Relaxed structures from a DFT study of a Ga dangling bond (backed by three N) near the interface of Si3N4 on the polar faces of Al0.25Ga0.75N

They can include metastable forms and reference structures, such as a clean host or a free molecule. Learned potentials proposed many of the starting structures, and made any amorphous part.

A periodic cell (Al40Ga110H41N292Si100, charge +1), relaxed in HSE06:
583
Lattice="11.0371 11.4701 0 -11.9201 11.4701 0 -0.3003 -0.2072 23.7841" pbc="T T T"
H -4.192 10.322 0.022
H 7.286 10.316 0.018
N 0.039 6.633 0.534
N -1.723 12.674 0.472
N 9.757 12.673 0.473
N -0.402 18.103 0.532
N -2.305 4.411 0.677
N -2.746 15.881 0.678
N 0.75 3.524 0.839
N 2.123 8.901 0.845
N -0.916 9.683 0.826
N -7.174 11.078 0.773
N 4.305 11.077 0.768
N -4.93 13.453 0.811
N 6.549 13.452 0.801
N -8.088 14.186 0.836
N 3.391 14.186 0.83
N 0.31 14.994 0.834
N -5.832 16.498 0.767
N 5.648 16.499 0.763
N 1.682 20.372 0.85
N -1.357 21.152 0.827
N -3.174 7.374 0.918
N -6.235 8.044 0.916
N 5.242 8.042 0.915
N -3.616 18.843 0.918
N 3.098 5.806 0.971
N -4.009 10.423 1.008
N 7.469 10.421 1.004
N -10.283 11.888 0.968
N 1.194 11.887 0.958
N 2.658 17.277 0.965
Ga -3.175 13.97 1.241
Ga 8.301 13.97 1.239
Ga -1.339 7.86 1.332
Al -2.227 10.972 1.316
Al 9.249 10.97 1.313
Ga -1.781 19.328 1.329
Al 0.404 1.68 1.357
Ga -0.528 4.875 1.392
Ga -3.646 5.575 1.439
Ga 1.786 7.053 1.374
Al 0.838 10.191 1.422
Ga -5.383 11.745 1.426
Ga 6.095 11.745 1.42
Ga -8.556 12.365 1.439
Ga 2.922 12.365 1.432
Al -0.036 13.15 1.353
Ga -6.234 14.664 1.4
Ga 5.245 14.663 1.394
Ga -0.967 16.344 1.391
Ga -4.086 17.045 1.441
Ga 1.345 18.521 1.371
Al 0.396 21.66 1.425
Ga 2.577 4.094 1.46
Al 4.763 6.27 1.455
Ga -4.49 8.632 1.543
Ga 6.986 8.632 1.542
Ga -7.578 9.331 1.497
Ga 3.9 9.331 1.494
Ga 2.137 15.565 1.455
Al 4.322 17.739 1.452
N -2.252 10.938 3.235
N 9.224 10.937 3.232
N 8.349 13.987 3.25
N 0.356 1.756 3.277
N -0.516 4.848 3.307
N -1.378 7.842 3.293
N 0.86 10.076 3.329
N -0.085 13.227 3.271
N -3.128 13.986 3.253
N -0.957 16.317 3.306
N -1.82 19.309 3.291
N 0.417 21.546 3.335
N 2.575 4.052 3.411
N -3.654 5.548 3.364
N 4.826 6.329 3.377
N 1.731 7.113 3.372
N -7.581 9.322 3.425
N 3.896 9.321 3.42
N -5.395 11.674 3.378
N 6.083 11.675 3.369
N -8.427 12.425 3.392
N 3.052 12.425 3.38
N -6.262 14.792 3.363
N 5.218 14.792 3.354
N 2.132 15.523 3.402
N -4.096 17.016 3.366
N 4.384 17.799 3.374
N 1.289 18.582 3.37
N -4.53 8.613 3.452
N 6.947 8.613 3.451
Ga -2.278 4.287 3.946
Al 3.04 5.83 3.915
Ga -0.932 9.647 3.928
Ga -10.236 11.917 3.913
Ga 1.245 11.917 3.911
Ga -1.822 12.712 3.939
Ga 9.65 12.711 3.934
Ga -4.92 13.484 3.922
Ga 6.554 13.483 3.921
Ga -2.717 15.757 3.947
Al 2.599 17.297 3.913
Ga -1.38 21.115 3.924
Ga 0.799 3.524 3.96
Ga -0.035 6.609 3.99
Ga -3.148 7.341 3.974
Al -6.261 8.076 4.011
Al 5.214 8.079 4.012
Al 2.138 8.854 3.995
Ga -4.023 10.433 3.966
Ga 7.45 10.434 3.965
Ga -7.135 11.142 4.037
Ga 4.343 11.143 4.031
Ga -8.018 14.224 3.993
Ga 3.461 14.224 3.984
Ga 0.361 14.99 3.961
Al -5.832 16.527 3.973
Al 5.646 16.524 3.971
Ga -0.477 18.077 3.988
Ga -3.592 18.811 3.974
Al 1.696 20.32 3.992
N 2.998 5.841 5.848
N 2.557 17.309 5.844
N -1.389 1.224 5.888
N 0.772 3.545 5.918
N -2.229 4.298 5.898
N -0.033 6.557 5.942
N -3.144 7.358 5.913
N -6.284 8.125 5.892
N 5.191 8.127 5.893
N -9.316 8.845 5.895
N 2.163 8.85 5.898
N -0.944 9.649 5.881
N -4.054 10.452 5.92
N 7.42 10.452 5.919
N -10.227 11.929 5.903
N 1.252 11.929 5.888
N -1.823 12.695 5.894
N -4.931 13.428 5.901
N 6.544 13.426 5.896
N -8.027 14.215 5.947
N 3.452 14.218 5.927
N 0.332 15.012 5.917
N -2.669 15.769 5.9
N -5.814 16.512 5.861
N 5.665 16.509 5.857
N -0.476 18.026 5.94
N -3.588 18.827 5.912
N -1.392 21.116 5.876
N -7.112 11.128 6.001
N 4.367 11.127 5.983
Ga 0.371 1.741 6.538
Ga -2.723 2.497 6.506
Ga 2.563 4.056 6.513
Al -0.501 4.803 6.518
Ga -3.607 5.556 6.493
Ga 4.772 6.32 6.512
Al 1.72 7.094 6.486
Ga -1.366 7.872 6.53
Ga -4.501 8.641 6.501
Ga 6.973 8.642 6.501
Al -7.586 9.351 6.51
Al 3.893 9.364 6.52
Ga -10.656 10.131 6.527
Ga 0.832 10.146 6.543
Ga -2.266 10.914 6.54
Ga 9.205 10.913 6.537
Al -5.363 11.683 6.519
Al 6.103 11.681 6.527
Ga -3.154 13.968 6.508
Ga -6.246 14.73 6.524
Ga 5.225 14.725 6.528
Ga 2.127 15.517 6.516
Al -0.938 16.268 6.519
Ga -4.047 17.026 6.495
Ga 4.331 17.783 6.508
Al 1.278 18.555 6.484
Ga -1.811 19.338 6.528
Ga -8.47 12.431 6.562
Ga 3.01 12.432 6.559
Ga -0.055 13.205 6.552
N -2.728 2.501 8.45
N -0.49 4.788 8.417
N -3.654 5.551 8.43
N 1.724 7.093 8.379
N -4.534 8.625 8.449
N 6.943 8.622 8.447
N -7.559 9.311 8.406
N 3.921 9.325 8.412
N -5.371 11.685 8.43
N 6.093 11.683 8.433
N -0.93 16.255 8.417
N -4.095 17.018 8.434
N 1.283 18.558 8.377
N 0.397 1.705 8.511
N 2.606 4.009 8.483
N -6.653 6.307 8.471
N 4.824 6.31 8.476
N -1.374 7.908 8.473
N -10.647 10.169 8.501
N 0.845 10.188 8.517
N -2.267 10.911 8.496
N 9.207 10.909 8.492
N 2.98 12.467 8.523
N -0.025 13.167 8.525
N -3.162 13.969 8.453
N -6.285 14.754 8.492
N 5.187 14.75 8.487
N 2.168 15.474 8.479
N -1.82 19.372 8.472
N -8.5 12.461 8.584
Ga -2.285 4.308 9.024
Al -5.373 5.026 9.047
Ga -0.041 6.602 9.021
Ga -3.164 7.354 9.012
Al -6.252 8.073 9.024
Al 5.22 8.088 9.026
Ga -7.127 11.092 9.009
Ga -2.72 15.778 9.026
Ga -0.483 18.066 9.021
Ga -3.612 18.825 9.013
Ga -1.41 1.232 9.101
Ga 0.834 3.517 9.122
Ga 3.018 5.821 9.088
Ga -9.332 8.844 9.099
Ga 2.153 8.857 9.106
Ga -4.043 10.401 9.086
Ga 7.42 10.405 9.082
Ga 4.309 11.131 9.061
Al -10.264 11.902 9.099
Ga -1.829 12.703 9.104
Ga -4.931 13.47 9.086
Ga 6.533 13.465 9.087
Al 3.454 14.224 9.099
Al -8.014 14.258 9.07
Ga 0.402 14.981 9.127
Al -5.812 16.506 9.051
Ga 2.579 17.277 9.086
Ga -0.916 9.689 9.186
Al 1.276 11.92 9.163
Ga -1.376 21.15 9.185
N -2.285 4.31 10.948
N -5.35 4.995 10.942
N -0.019 6.637 10.946
N -3.137 7.378 10.921
N -6.267 8.079 10.912
N 5.208 8.079 10.915
N -0.462 18.108 10.945
N -3.583 18.844 10.922
N -1.418 1.291 11.047
N 2.963 5.831 11.038
N 7.428 10.405 11.046
N -7.189 11.023 10.996
N 4.265 11.043 11.002
N -10.275 11.898 11.049
N -1.852 12.76 11.049
N -8.013 14.222 11.024
N 3.46 14.232 10.999
N -2.725 15.78 10.951
N -5.8 16.461 10.95
N 2.523 17.309 11.035
N 0.818 3.491 11.123
N -9.304 8.804 11.07
N 2.177 8.801 11.074
N -4.057 10.413 11.057
N 1.244 11.917 11.087
N 6.594 13.446 11.059
N -4.88 13.452 11.06
N 0.379 14.963 11.126
N -0.922 9.749 11.206
Ga -8.473 12.395 11.219
N -1.368 21.218 11.209
Ga -0.519 4.866 11.524
Ga -0.95 16.33 11.524
Al 0.332 1.713 11.637
Al -2.7 2.577 11.574
Ga -3.62 5.617 11.58
Ga -6.696 6.26 11.556
Ga 4.779 6.272 11.56
Ga -1.382 7.896 11.601
Ga -4.495 8.588 11.562
Ga 6.98 8.591 11.563
Al -7.558 9.233 11.604
Al 3.925 9.262 11.599
Ga 6.021 11.634 11.592
Ga -5.436 11.655 11.613
Al -0.085 13.174 11.644
Al -3.123 14.047 11.576
Ga -6.229 14.698 11.644
Ga 5.225 14.694 11.627
Ga -4.058 17.085 11.584
Ga -1.829 19.359 11.601
Al 1.665 7.072 11.675
Ga -2.341 11.021 11.747
Ga 3.033 12.432 11.703
Al 1.224 18.532 11.672
Ga 2.579 4.069 11.797
Ga 9.122 11.023 11.757
Ga 2.164 15.522 11.781
Ga -10.553 10.085 11.873
Ga 0.944 10.114 11.866
H 0.267 1.486 13.213
H -0.211 12.973 13.223
H 3.262 12.587 13.285
N -2.53 2.944 13.379
N -4.502 8.279 13.45
N 6.975 8.27 13.449
N 5.658 11.496 13.425
N -5.848 11.585 13.446
N -2.975 14.41 13.383
N -0.683 5.197 13.451
N -3.402 5.768 13.494
N -6.465 6.101 13.452
N 5.004 6.106 13.457
N 1.39 7.15 13.547
N -1.491 7.811 13.493
N -7.422 8.686 13.549
N -1.122 16.667 13.451
N -3.845 17.229 13.498
N 0.942 18.636 13.542
N -1.937 19.277 13.492
N 4.054 8.687 13.553
N 2.954 4.265 13.661
N 5.133 14.608 13.731
N 2.513 15.753 13.656
N -9.892 9.846 13.806
N 1.57 9.827 13.811
N -2.906 11.473 13.805
N 8.582 11.473 13.804
N -6.339 14.617 13.759
H -0.019 4.533 13.875
Si -2.327 4.564 13.928
H 4.258 9.621 13.943
H -5.367 14.897 13.944
H 6.104 14.862 13.942
Si -2.762 16.032 13.93
H -0.456 16.003 13.876
Si -3.085 7.41 14.007
Si -5.989 7.608 14.041
Si 5.484 7.618 14.044
H -7.221 9.614 13.951
Si -3.532 18.875 14.009
Si -0.218 6.839 14.114
Si -0.663 18.308 14.114
Si -7.374 16.136 14.229
Si 4.112 16.12 14.216
H 0.455 2.65 14.309
Si 2.38 8.344 14.314
H 0.022 14.12 14.308
Si 1.939 19.816 14.313
H -2.172 10.97 14.358
H 9.322 10.983 14.357
Si -4.526 11.203 14.492
Si 6.958 11.195 14.489
Si 5.174 12.825 14.457
Si -6.216 12.886 14.554
Si -3.039 13.194 14.571
Si 8.405 13.197 14.565
N 0.557 3.391 15.009
N 0.123 14.867 15.004
Si 2.173 3.91 15.133
Si -10.571 10.61 15.11
Si 0.902 10.603 15.109
N 6.828 12.861 15.149
Si 1.741 15.382 15.124
N -4.601 12.867 15.202
N -10.373 12.281 15.373
N 1.097 12.274 15.377
N -0.802 10.658 15.529
N -1.235 22.132 15.523
N -2.275 4.316 15.594
N -2.707 15.782 15.596
N -3.019 7.86 15.712
N -8.541 14.221 15.707
N 2.934 14.22 15.705
N -3.46 19.324 15.713
N -1.369 1.84 15.759
N -5.793 7.661 15.751
N 5.686 7.658 15.754
N -4.902 10.185 15.78
N 6.589 10.182 15.787
N -7.238 11.98 15.784
N 4.225 11.951 15.769
N -1.791 13.312 15.765
N -0.393 6.79 15.865
N 4.261 16.312 15.947
N -0.83 18.261 15.864
Si -0.862 3.462 16.026
N 2.807 8.046 16.005
N -8.672 8.054 16.001
Si -1.287 14.935 16.027
N -7.228 16.321 15.955
Si -0.087 0.816 16.133
Si -0.518 12.28 16.14
Si 2.591 12.658 16.142
H -2.443 5.103 16.203
Si -8.888 12.666 16.159
H -2.876 16.569 16.206
N 1.507 16.733 16.25
N 1.939 5.259 16.252
Si -4.448 8.595 16.289
Si 7.033 8.593 16.292
Si -1.678 7.585 16.749
Si -7.109 7.937 16.744
Si 4.371 7.937 16.747
N -10.193 10.026 16.744
N 1.282 10.018 16.744
Si -2.117 19.053 16.747
Si -6.207 10.874 16.789
Si 5.271 10.873 16.778
Si 4.094 14.822 16.843
H 5.976 13.535 16.929
Si -7.389 14.834 16.855
Si 0.483 5.756 17.007
H -5.474 13.577 16.97
Si 0.052 17.228 17.006
Si 3.427 5.41 17.062
Si -0.367 10.2 17.148
Si 2.998 16.872 17.055
Si -0.808 21.674 17.145
Si -8.972 9.166 17.448
Si 2.507 9.164 17.447
N -7.242 9.587 17.37
N 4.239 9.583 17.373
N -0.413 4.218 17.467
N -0.845 15.692 17.468
N 5.248 13.838 17.581
N -6.23 13.859 17.597
H -4.668 6.057 17.695
H -5.108 17.525 17.698
N -1.185 8.918 17.787
N -9.335 12.841 17.794
N 2.151 12.836 17.785
N -1.623 20.39 17.782
N -0.141 0.32 17.854
N -2.078 6.434 17.942
N -0.579 11.785 17.861
N -2.518 17.904 17.942
N 3.609 18.184 17.95
N 4.047 6.715 17.956
N -4.405 8.783 18.002
N 7.079 8.775 18.006
N -5.083 11.603 18.036
N 6.4 11.598 18.032
N 3.484 4.019 18.063
N 3.054 15.485 18.059
H -9.897 12.106 18.194
H 1.598 12.098 18.191
N 0.601 6.752 18.438
N 0.162 18.227 18.437
H -3.18 13.622 18.546
H 8.298 13.62 18.537
Si -3.549 5.999 18.651
Si -4.113 10.373 18.734
Si 7.366 10.368 18.73
Si -3.988 17.468 18.652
Si -9.246 14.212 18.807
Si 2.234 14.208 18.796
Si -1.418 3.898 18.907
Si -1.854 15.368 18.906
N -1.825 2.216 18.974
Si -6.025 12.762 19.023
Si 5.459 12.758 19.011
N -2.262 13.687 18.972
N -3.123 4.436 19.201
Si -0.912 6.52 19.229
N -9.369 8.853 19.183
N 2.108 8.851 19.183
N -3.562 15.905 19.202
Si -1.35 17.991 19.227
Si -1.113 0.691 19.273
N -2.503 10.681 19.35
N 8.977 10.68 19.346
Si -1.552 12.161 19.274
Si -1.373 9.304 19.487
Si -1.814 20.774 19.483
Si -4.979 8.134 19.567
Si 6.502 8.131 19.57
Si 4.272 6.288 19.677
Si 3.831 17.756 19.672
N 1.306 3.039 19.835
Si 1.6 7.272 19.787
N -6.942 11.41 19.814
N 4.539 11.411 19.81
N 0.863 14.508 19.826
Si 1.16 18.742 19.787
N -0.545 4.985 19.932
N -0.984 16.457 19.931
N -8.091 13.766 19.972
N 3.379 13.769 19.974
N -6.499 16.382 20.03
N 4.981 16.384 20.027
N 2.561 5.869 20.128
N -3.983 6.87 20.098
N -6.586 7.935 20.117
N 4.895 7.933 20.122
N 2.121 17.339 20.124
N -4.422 18.337 20.101
N -1.585 7.781 20.169
N -4.839 9.761 20.171
N 6.641 9.76 20.17
N -5.518 13.961 20.236
N 5.957 13.962 20.225
N -2.025 19.252 20.166
Si -4.374 4.062 20.296
Si -4.814 15.534 20.299
N -0.027 9.895 20.436
Si -9.761 10.07 20.422
Si 1.718 10.069 20.422
N -9.782 11.798 20.36
N 1.698 11.796 20.356
N -0.468 21.367 20.431
Si 1.126 4.667 20.473
Si 0.687 16.135 20.468
Si -7.022 14.844 20.619
Si 4.453 14.844 20.612
Si -6.696 9.745 20.655
Si 4.784 9.747 20.651
Si -8.149 12.206 20.658
Si 3.331 12.207 20.653
Si 1.127 1.605 20.911
Si 0.688 13.075 20.905
H -0.827 22.177 20.949
N -0.49 0.94 20.997
H -0.384 10.707 20.953
N -0.93 12.411 20.997
Si -2.789 7.379 21.319
H 0.146 8.226 21.348
Si -3.228 18.85 21.319
H -0.295 19.696 21.347
N 0.693 7.367 21.398
N 0.253 18.838 21.397
N -8.339 9.896 21.518
N 3.14 9.895 21.516
Si -4.217 10.095 21.77
Si 7.262 10.096 21.768
N -4.133 4.329 22.034
N -3.546 11.749 22.018
N 7.933 11.75 22.018
N -4.575 15.801 22.037
N 0.772 4.832 22.186
N -1.936 6.033 22.212
N -3.281 8.745 22.177
N 8.2 8.746 22.176
N 0.333 16.302 22.182
N -2.375 17.503 22.211
N -5.948 10.153 22.256
N 5.532 10.153 22.253
H -4.353 12.302 22.323
H 7.126 12.302 22.325
N -7.854 12.415 22.335
N 3.626 12.415 22.33
N -7.415 15.117 22.272
N 4.065 15.118 22.267
Si -1.668 1.257 22.376
N 1.666 2.299 22.4
N -1.371 3.037 22.383
H -6.019 6.143 22.394
H 5.46 6.143 22.398
Si -2.108 12.728 22.375
N 1.226 13.77 22.394
N -1.813 14.508 22.382
Si -0.171 6.242 22.493
Si -0.61 17.712 22.491
Si -2.523 4.409 22.688
Si -2.963 15.879 22.689
Si -7.428 10.832 22.807
Si 4.051 10.832 22.803
Si -6.159 16.224 22.796
Si 5.319 16.224 22.792
Si 0.366 3.352 22.898
Si -8.501 13.885 22.9
Si 2.979 13.885 22.893
Si -0.074 14.822 22.894
H 1.89 8.682 23.609
H -1.264 9.458 23.588
H 1.45 20.156 23.614
H -1.702 20.928 23.589
H -3.527 7.33 23.693
H -6.506 7.888 23.681
H 4.972 7.885 23.68
H -3.97 18.799 23.693
